Relaxed structures: F-43m AlP(110) on F-43m GaN(110)

2 cells of AlP(110) on 3 of GaN(110), with [001] along [1-1-2]; the film is strained by +0.8% and +0.8% in the plane and −0.3% along its normal. The learned potential PET-MAD placed the film on the substrate, for up to three pairs of terminations. DFT then relaxed up to 6 Å on each side of the interface, with the rest of the substrate held and the rest of the film rigid, and the same atoms of each slab alone.

The interface (20 Al, 36 Ga, 36 N and 20 P atoms), relaxed in r2SCAN+rVV10:
112
Lattice="3.1795 4.4965 0 -6.359 4.4965 0 0 0 50.4" pbc="T T F"
N -3.177 3.362 6.917
N 0.003 3.362 6.917
N -3.177 7.858 6.917
Ga -1.588 2.466 7.145
Ga 1.592 2.466 7.145
Ga -1.588 6.962 7.145
Ga 0.002 0.015 8.475
Ga -3.177 4.512 8.475
Ga 0.002 4.512 8.475
N -4.768 5.612 8.515
N -1.588 5.612 8.515
N 1.591 5.612 8.515
Ga -1.589 2.258 10.126
Ga 1.591 2.258 10.126
N -3.179 3.382 10.099
N 0.001 3.382 10.099
Ga -1.589 6.754 10.126
N -3.179 7.878 10.099
Ga 0 0 11.692
N -1.59 1.124 11.692
Ga -3.179 4.497 11.692
Ga 0 4.497 11.692
N -4.769 5.621 11.692
N -1.59 5.621 11.692
Ga -1.59 2.248 13.282
Ga 1.59 2.248 13.282
N -3.179 3.372 13.282
N 0 3.372 13.282
Ga -1.59 6.745 13.282
N -3.179 7.869 13.282
Ga 0 0 14.872
N -1.59 1.124 14.872
Ga -3.179 4.497 14.872
Ga 0 4.497 14.872
N -4.769 5.621 14.872
N -1.59 5.621 14.872
Ga -1.59 2.248 16.462
Ga 1.59 2.248 16.462
N -3.179 3.372 16.462
N 0 3.372 16.462
Ga -1.59 6.745 16.462
N -3.179 7.869 16.462
Ga 0 0 18.051
N -1.59 1.124 18.051
Ga -3.179 4.497 18.051
Ga 0 4.497 18.051
N -4.769 5.621 18.051
N -1.59 5.621 18.051
Ga 1.586 2.244 19.645
Ga -1.588 2.258 19.636
N -3.182 3.371 19.624
N 0.004 3.38 19.649
Ga -1.587 6.745 19.628
N -3.181 7.86 19.632
N -1.571 1.138 21.23
Ga -3.188 4.498 21.21
Ga 0.017 4.513 21.233
Ga 3.167 4.491 21.211
N -4.787 5.615 21.235
N -1.593 5.609 21.211
N -3.167 3.327 22.731
Ga -1.541 2.277 22.809
Ga -1.607 6.769 22.752
N -3.226 7.841 22.776
N 0.025 3.44 22.864
Ga -4.785 6.697 22.862
Ga 0.067 4.645 24.429
N -4.726 5.423 24.36
N -1.657 5.725 24.41
Ga -3.153 8.879 24.406
N -1.485 1.226 24.482
Ga -3.094 4.253 24.458
P -2.278 6.795 25.688
Al -1.769 2.58 25.845
Al -4.589 6.119 26.068
P 0.376 3.452 26.368
P -5.588 4.695 27.864
Al -1.58 6.956 27.949
P -2.455 2.264 28.071
Al 1.523 4.584 28.09
P -2.434 5.739 29.83
Al -1.6 3.504 29.887
Al -4.809 5.69 29.88
P 0.772 3.418 29.965
P -2.419 2.345 31.815
P -5.598 4.593 31.815
Al 1.56 4.601 31.816
Al -1.619 6.849 31.816
Al -1.619 3.476 33.742
P 0.761 3.469 33.741
Al -4.799 5.725 33.742
P -2.419 5.718 33.741
P -2.419 2.345 35.667
P -5.598 4.593 35.667
Al 1.56 4.601 35.668
Al -1.619 6.849 35.668
Al -1.619 3.476 37.594
P 0.761 3.469 37.593
Al -4.799 5.725 37.594
P -2.419 5.718 37.593
P -2.405 2.366 39.532
P -5.584 4.614 39.532
Al 1.568 4.611 39.496
Al -1.611 6.859 39.496
P 0.761 3.472 41.433
P -2.419 5.721 41.433
Al -1.619 3.477 41.517
Al -4.799 5.725 41.517
Al 1.793 4.938 42.926
Al -1.387 7.186 42.926
P -2.342 2.462 43.524
P -5.521 4.71 43.524

The strained slab of F-43m AlP(110) alone (20 Al and 20 P atoms), relaxed in r2SCAN+rVV10:
40
Lattice="3.1795 4.4965 0 -6.359 4.4965 0 0 0 30.72" pbc="T T F"
P 0.844 3.609 6.543
P -2.335 5.857 6.543
Al -1.381 3.837 7.144
Al -4.56 6.086 7.144
Al 1.57 4.628 8.549
Al -1.61 6.876 8.549
P -2.412 2.37 8.634
P -5.591 4.618 8.634
P 0.782 3.512 10.53
P -2.398 5.76 10.53
Al -1.603 3.511 10.569
Al -4.783 5.76 10.569
P -2.413 2.366 12.468
P -5.593 4.614 12.468
Al 1.566 4.621 12.469
Al -1.614 6.869 12.469
Al -1.614 3.497 14.395
P 0.766 3.49 14.394
Al -4.793 5.745 14.395
P -2.413 5.738 14.394
P -2.413 2.366 16.32
P -5.593 4.614 16.32
Al 1.566 4.621 16.32
Al -1.614 6.869 16.32
Al -1.614 3.497 18.246
P 0.766 3.49 18.246
Al -4.793 5.745 18.246
P -2.413 5.738 18.246
Al 1.574 4.632 20.149
Al -1.606 6.88 20.149
P -2.399 2.386 20.184
P -5.579 4.634 20.184
P 0.766 3.493 22.085
P -2.413 5.741 22.085
Al -1.613 3.498 22.17
Al -4.793 5.746 22.17
Al 1.798 4.958 23.579
Al -1.381 7.206 23.579
P -2.336 2.482 24.177
P -5.516 4.731 24.177
